Relaxed point defects in Ag2CdSiTe2Se2 (C2)

Each is one defect in a periodic cell, named by the atoms that it adds and removes. Nearby atoms may have rearranged, and its site needn't be the most stable one. Unless it was free, the lattice is the bulk crystal's, which may come from another functional.

One interstitial Co atom (Ag12Cd6CoSe12Si6Te12, charge -2, atomic moments summing to 1 μB), loosely relaxed in r2SCAN+rVV10:
49
Lattice="-4.2161 9.0667 -5.4836 4.2161 9.0667 5.4836 5.1084 0 -10.8671" pbc="T T T"
Se 1.482 10.685 -14.492
Ag 2.368 5.865 -12.492
Ag 2.511 11.63 -12.259
Te 0.834 8.136 -11.991
Cd 4.949 15.125 -10.795
Cd 4.953 9.109 -10.72
Te 3.027 4.831 -10.007
Te 2.773 10.645 -9.713
Ag 0.125 8.088 -9.181
Se -0.992 10.554 -8.898
Se 5.716 13.381 -8.882
Se 5.85 7.411 -8.835
Si 3.913 0.359 -8.309
Si -2.766 9.153 -8.326
Si 3.996 6.273 -8.12
Si 3.878 12.267 -8.103
Se 2.253 7.593 -7.555
Se 2.221 13.648 -7.333
Ag 0.01 12.188 -7.111
Ag -0.031 6.316 -6.969
Ag 6.673 9.002 -6.943
Te 4.83 4.677 -6.332
Te 4.791 10.919 -6.149
Te -2.288 7.781 -5.993
Cd 2.629 3.157 -5.393
Cd 2.645 9.196 -5.45
Cd 2.93 15.514 -5.439
Te 0.455 4.823 -4.687
Te 0.473 10.841 -4.682
Te 7.073 7.817 -4.488
Ag 5.226 5.744 -3.842
Ag 5.04 12.367 -3.751
Ag -1.428 9.149 -3.676
Se 3.133 7.389 -3.499
Se 2.829 13.709 -3.211
Co 1.974 16.13 -2.991
Si 1.287 6.255 -2.759
Si 1.193 12.219 -2.639
Se 6.313 10.645 -2.077
Se -0.539 7.402 -1.987
Se -0.692 13.374 -1.979
Ag 4.18 9.154 -1.88
Te 2.125 4.772 -0.904
Te 2.013 10.617 -0.863
Cd -0.057 3.12 -0.258
Te 4.576 7.831 0.569
Ag 2.833 11.915 1.422
Ag 2.919 5.906 1.559
Se 3.762 10.369 3.295

One interstitial Co atom (Ag12Cd6CoSe12Si6Te12, atomic moments summing to 1.1 μB), loosely relaxed in r2SCAN+rVV10:
49
Lattice="-4.2161 9.0667 -5.4836 4.2161 9.0667 5.4836 5.1084 0 -10.8671" pbc="T T T"
Se 1.448 10.596 -14.399
Ag 2.431 5.81 -12.48
Ag 2.538 11.687 -12.269
Te 0.779 7.985 -11.871
Cd 5.01 9.166 -10.812
Cd 5.1 15.132 -10.838
Te 3.007 4.759 -10.009
Te 2.813 10.624 -9.779
Ag 0.049 8.105 -9.181
Se 5.784 7.453 -8.854
Se -1.035 10.53 -8.891
Se 5.722 13.393 -8.89
Si 3.879 0.278 -8.224
Si 3.946 6.257 -8.184
Si 3.888 12.238 -8.156
Se 2.174 7.584 -7.604
Se 2.135 13.53 -7.432
Ag -0.082 12.115 -7.056
Ag 6.606 8.965 -6.903
Ag -0.034 6.324 -6.849
Te 4.835 4.726 -6.367
Te 4.765 10.91 -6.167
Te -2.139 7.908 -5.986
Cd 2.81 15.366 -5.637
Cd 2.678 3.141 -5.46
Cd 2.643 9.171 -5.462
Te 0.508 4.762 -4.644
Te 0.51 10.872 -4.639
Te 7.199 7.764 -4.501
Ag 5.267 5.803 -3.892
Ag 5.042 12.287 -3.756
Se 3.145 7.379 -3.506
Ag -1.398 9.247 -3.53
Se 2.905 13.801 -3.253
Co 1.835 16.147 -2.894
Si 1.376 0.156 -2.82
Si 1.315 6.237 -2.741
Si 1.22 12.332 -2.697
Se 6.284 10.579 -2.06
Se -0.517 7.386 -1.99
Se -0.656 13.453 -2.023
Ag 4.073 9.201 -1.923
Te 2.063 10.78 -0.889
Te 2.129 4.778 -0.844
Cd -0.029 3.085 -0.194
Te 4.716 7.857 0.528
Ag 2.828 11.936 1.495
Ag 2.923 6.036 1.55
Se 3.696 10.357 3.349

One interstitial Co atom (Ag12Cd6CoSe12Si6Te12, charge +2, atomic moments summing to 2.7 μB), loosely relaxed in r2SCAN+rVV10:
49
Lattice="-4.2161 9.0667 -5.4836 4.2161 9.0667 5.4836 5.1084 0 -10.8671" pbc="T T T"
Se 1.418 10.416 -14.294
Ag 2.485 12.064 -12.593
Ag 2.259 5.992 -12.289
Te 0.304 7.827 -11.556
Cd 5.126 3.148 -10.822
Te 3.098 10.862 -10.171
Te 2.987 4.762 -9.969
Co -1.209 7.975 -9.206
Ag 1.242 9.17 -9.231
Se -1.22 10.528 -8.968
Se 5.747 7.425 -8.852
Se 5.659 13.589 -8.79
Si 3.892 6.267 -8.173
Si 3.877 12.279 -8.215
Si 3.768 0.236 -8.092
Se 1.937 13.398 -7.67
Se 2.098 7.525 -7.432
Ag -0.128 6.18 -7.265
Ag -0.041 11.785 -7.008
Ag 6.679 8.88 -6.924
Te -2.084 7.949 -6.406
Te 4.704 10.781 -6.359
Te 4.722 4.767 -6.32
Cd 2.482 3.251 -5.578
Cd 2.53 14.837 -5.61
Cd 2.57 9.237 -5.35
Te 0.362 4.904 -4.752
Te 7.231 7.771 -4.467
Te 0.375 10.795 -4.52
Ag 5.267 11.925 -3.962
Ag 5.168 6.025 -3.937
Ag -1.56 8.936 -3.794
Se 3.069 7.485 -3.374
Se 3.134 13.462 -3.411
Si 1.238 6.246 -2.774
Si 1.114 0.365 -2.711
Si 1.279 12.292 -2.692
Se -0.497 13.59 -2.076
Se -0.604 7.361 -2
Se 6.152 10.495 -1.985
Ag 4.084 8.946 -1.486
Te 2.173 4.653 -1.023
Te 2.144 10.822 -0.825
Cd 0.067 9.068 -0.037
Cd 0.041 15.217 -0.013
Te 4.676 7.764 0.95
Ag 2.65 5.794 1.398
Ag 2.696 12.137 1.514
Se 3.521 10.594 3.451

One interstitial Ni atom (Ag12Cd6NiSe12Si6Te12, charge +2, atomic moments summing to 1.6 μB), loosely relaxed in r2SCAN+rVV10:
49
Lattice="-4.2161 9.0667 -5.4836 4.2161 9.0667 5.4836 5.1084 0 -10.8671" pbc="T T T"
Se 1.461 10.474 -14.46
Ag 2.484 5.92 -12.513
Ag 2.4 11.794 -12.445
Te 0.631 7.916 -11.849
Cd 4.986 15.216 -10.868
Cd 5.101 3.309 -10.825
Cd 5.046 9.173 -10.825
Te 2.906 4.876 -10
Te 2.88 10.771 -9.944
Ag 0.863 8.887 -9.271
Se -1.132 10.568 -8.874
Se 5.616 13.53 -8.871
Se 5.669 7.473 -8.82
Si 3.847 0.251 -8.22
Si 3.804 12.328 -8.17
Si 3.837 6.297 -8.121
Se 1.96 13.504 -7.477
Se 2.014 7.492 -7.412
Ag -0.019 5.861 -6.991
Ag 6.671 9.022 -6.991
Ag -0.186 12.02 -6.95
Te -2.168 7.791 -6.461
Te 4.755 4.744 -6.352
Te 4.696 10.863 -6.314
Cd 2.774 15.255 -5.696
Cd 2.587 3.196 -5.45
Cd 2.599 9.205 -5.395
Te 0.388 10.766 -4.581
Te 0.422 4.779 -4.537
Te 7.106 7.827 -4.55
Ag -1.549 8.872 -3.954
Ag 5.204 5.885 -3.909
Ag 5.356 11.93 -3.876
Se 3.149 7.469 -3.399
Se 3.069 13.375 -3.399
Ni 2.128 15.431 -3.128
Si 1.192 0.44 -2.681
Si 1.309 6.308 -2.71
Si 1.207 12.178 -2.651
Se -0.536 7.475 -2.036
Se -0.604 13.394 -1.966
Se 6.239 10.475 -1.943
Ag 4.191 8.871 -1.472
Te 2.173 4.881 -0.812
Te 2.152 10.704 -0.833
Te 4.694 7.786 1.041
Ag 2.611 12.023 1.512
Ag 2.692 5.93 1.692
Se 3.595 10.67 3.5

One interstitial Ni atom (Ag12Cd6NiSe12Si6Te12, charge +4), relaxed in r2SCAN+rVV10:
49
Lattice="-4.2161 9.0667 -5.4836 4.2161 9.0667 5.4836 5.1084 0 -10.8671" pbc="T T T"
Se 1.445 10.53 -14.422
Ag 2.508 5.917 -12.489
Ag 2.413 11.851 -12.428
Te 0.585 7.871 -11.864
Cd 5.134 9.2 -10.822
Cd 5.022 15.132 -10.752
Te 2.959 4.798 -10.009
Te 2.943 10.75 -9.953
Ag 0.969 8.839 -9.314
Se -1.061 10.447 -8.899
Se 5.68 7.469 -8.8
Se 5.693 13.425 -8.792
Si 3.842 0.273 -8.21
Si -2.827 9.18 -8.21
Si 3.867 6.24 -8.115
Si 3.858 12.24 -8.107
Se 2.059 7.483 -7.419
Se 2.01 13.42 -7.437
Ag -0.036 6.009 -6.954
Ag -0.162 11.957 -7.019
Ag 6.63 8.991 -6.936
Te 4.754 4.744 -6.265
Te -2.072 7.735 -6.141
Te 4.757 10.878 -6.139
Cd 2.591 15.363 -5.728
Cd 2.601 3.13 -5.429
Cd 2.616 9.192 -5.375
Te 0.445 10.855 -4.579
Te 0.433 4.76 -4.548
Te 7.134 7.795 -4.509
Ag 5.242 5.876 -3.797
Ag -1.5 9.111 -3.681
Ag 5.047 12.279 -3.739
Se 3.159 7.442 -3.4
Se 2.884 13.759 -3.336
Ni 1.924 15.98 -3.045
Si 1.311 6.295 -2.716
Si 1.177 12.318 -2.639
Se 6.247 10.589 -2.051
Se -0.509 7.464 -1.977
Se -0.665 13.485 -1.969
Ag 4.169 9.112 -1.699
Te 2.158 4.774 -0.863
Te 2.171 10.858 -0.833
Cd -0.046 3.14 -0.102
Te 4.511 7.746 0.767
Ag 2.617 5.893 1.605
Ag 2.737 11.928 1.638
Se 3.726 10.348 3.433

One interstitial Ni atom (Ag12Cd6NiSe12Si6Te12), loosely relaxed in r2SCAN+rVV10:
49
Lattice="-4.2161 9.0667 -5.4836 4.2161 9.0667 5.4836 5.1084 0 -10.8671" pbc="T T T"
Se 1.421 10.52 -14.404
Ag 2.466 11.892 -12.453
Ag 2.207 6.001 -12.306
Te 0.435 8.049 -11.677
Cd 5.114 15.267 -10.856
Te 2.994 4.734 -10.019
Ni -1.62 8.695 -9.98
Te 2.993 10.806 -9.987
Ag 0.972 9.087 -9.072
Se 5.716 7.414 -8.9
Se -1.112 10.714 -8.838
Se 5.711 13.567 -8.822
Si 3.804 0.294 -8.197
Si 3.878 6.249 -8.19
Si 3.895 12.335 -8.178
Se 2.113 13.594 -7.494
Se 2.04 7.395 -7.443
Ag -0.178 5.942 -7.055
Ag 6.706 8.868 -6.992
Ag 0.15 12.002 -6.883
Te 4.737 10.77 -6.373
Te 4.76 4.759 -6.344
Te -2.066 7.82 -6.32
Cd 2.561 3.209 -5.5
Cd 2.562 9.189 -5.469
Cd 2.605 15.203 -5.386
Te 0.395 4.801 -4.614
Te 7.151 7.796 -4.502
Te 0.394 10.75 -4.502
Ag 5.24 11.921 -3.957
Ag 5.157 5.918 -3.889
Ag -1.605 8.885 -3.826
Se 3.073 7.479 -3.428
Se 3.132 13.438 -3.421
Si 1.335 0.169 -2.782
Si 1.254 6.269 -2.743
Si 1.294 12.286 -2.699
Se -0.594 7.391 -1.971
Se 6.179 10.518 -2.003
Se -0.523 13.48 -1.978
Ag 4.128 8.89 -1.5
Te 2.177 4.691 -0.986
Te 2.183 10.794 -0.863
Cd -0.004 3.099 -0.154
Cd 0.028 9.168 -0.029
Te 4.517 7.614 0.87
Ag 2.546 5.633 1.541
Ag 2.681 11.998 1.551
Se 3.68 10.409 3.35

One interstitial Ni atom (Ag12Cd6NiSe12Si6Te12, charge +1, atomic moments summing to 0.9 μB), relaxed in r2SCAN+rVV10:
49
Lattice="-4.2161 9.0667 -5.4836 4.2161 9.0667 5.4836 5.1084 0 -10.8671" pbc="T T T"
Se 1.427 10.495 -14.344
Ag 2.504 12.006 -12.519
Ag 2.249 5.973 -12.305
Te 0.372 7.939 -11.652
Te 3.028 10.867 -10.058
Te 2.995 4.724 -10.006
Ni -1.572 8.621 -9.94
Ag 1.031 9.174 -9.203
Se 5.713 7.433 -8.893
Se -1.167 10.7 -8.885
Se 5.716 13.556 -8.812
Si 3.791 0.293 -8.164
Si 3.862 6.275 -8.203
Si 3.905 12.317 -8.174
Se 2.076 13.55 -7.555
Se 2.016 7.451 -7.504
Ag -0.118 5.935 -7.051
Ag 6.688 8.855 -6.958
Ag 0.121 11.971 -6.909
Te 4.741 4.786 -6.357
Te 4.728 10.766 -6.358
Te -2.013 7.806 -6.296
Cd 2.52 3.274 -5.558
Cd 2.548 9.182 -5.48
Cd 2.517 15.078 -5.42
Te 0.359 4.793 -4.594
Te 7.175 7.79 -4.473
Te 0.392 10.755 -4.502
Ag 5.15 5.942 -3.921
Ag 5.251 11.909 -3.938
Ag -1.588 8.894 -3.797
Se 3.061 7.473 -3.438
Se 3.153 13.439 -3.411
Si 1.346 0.17 -2.695
Si 1.251 6.261 -2.743
Si 1.309 12.288 -2.707
Se -0.587 7.383 -1.957
Se 6.162 10.504 -1.972
Se -0.482 13.54 -2.007
Ag 4.081 8.897 -1.525
Te 2.191 4.68 -0.983
Te 2.184 10.815 -0.846
Cd 0.011 3.092 -0.097
Cd 0.041 9.164 -0.035
Cd 0.027 15.267 0.037
Te 4.528 7.672 0.886
Ag 2.534 5.661 1.527
Ag 2.676 11.968 1.6
Se 3.676 10.39 3.399

One interstitial Ni atom (Ag12Cd6NiSe12Si6Te12, charge +3, atomic moments summing to 1 μB), loosely relaxed in r2SCAN+rVV10:
49
Lattice="-4.2161 9.0667 -5.4836 4.2161 9.0667 5.4836 5.1084 0 -10.8671" pbc="T T T"
Se 1.399 10.547 -14.348
Ag 2.455 11.972 -12.449
Ag 2.417 5.899 -12.224
Te 0.541 7.9 -11.729
Cd 5.09 9.1 -10.847
Te 3.03 10.854 -9.992
Te 2.959 4.596 -9.84
Ni 1.32 6.602 -9.689
Ag 0.901 9.276 -9.286
Se 5.73 7.355 -8.874
Se -1.23 10.647 -8.856
Se 5.676 13.577 -8.722
Si 3.773 0.295 -8.227
Si 3.971 6.172 -8.09
Si 3.858 12.324 -8.102
Se 2.08 7.46 -7.594
Se 2.046 13.524 -7.383
Ag -0.006 5.951 -7.277
Ag 6.645 8.836 -6.959
Ag -0.082 12.059 -6.982
Te -2.011 7.793 -6.44
Te 4.705 10.736 -6.307
Te 4.733 4.734 -6.171
Cd 2.455 3.222 -5.461
Cd 2.484 9.321 -5.337
Cd 2.644 15.209 -5.343
Te 0.288 4.856 -4.696
Te 7.197 7.749 -4.491
Te 0.263 10.824 -4.544
Ag -1.689 8.885 -3.939
Ag 5.138 11.762 -3.81
Ag 5.23 5.944 -3.74
Se 3.035 7.43 -3.527
Se 3.076 13.366 -3.407
Si 1.247 0.225 -2.759
Si 1.181 6.28 -2.79
Si 1.209 12.244 -2.659
Se -0.639 7.46 -2.042
Se -0.553 13.521 -1.971
Se 6.175 10.399 -1.876
Ag 3.976 8.876 -1.605
Te 2.084 4.811 -0.918
Te 2.114 10.761 -0.809
Cd 0.071 3.013 -0.204
Cd 0.089 15.242 0.033
Te 4.682 7.789 0.842
Ag 2.814 5.883 1.531
Ag 2.616 12.058 1.561
Se 3.57 10.415 3.352
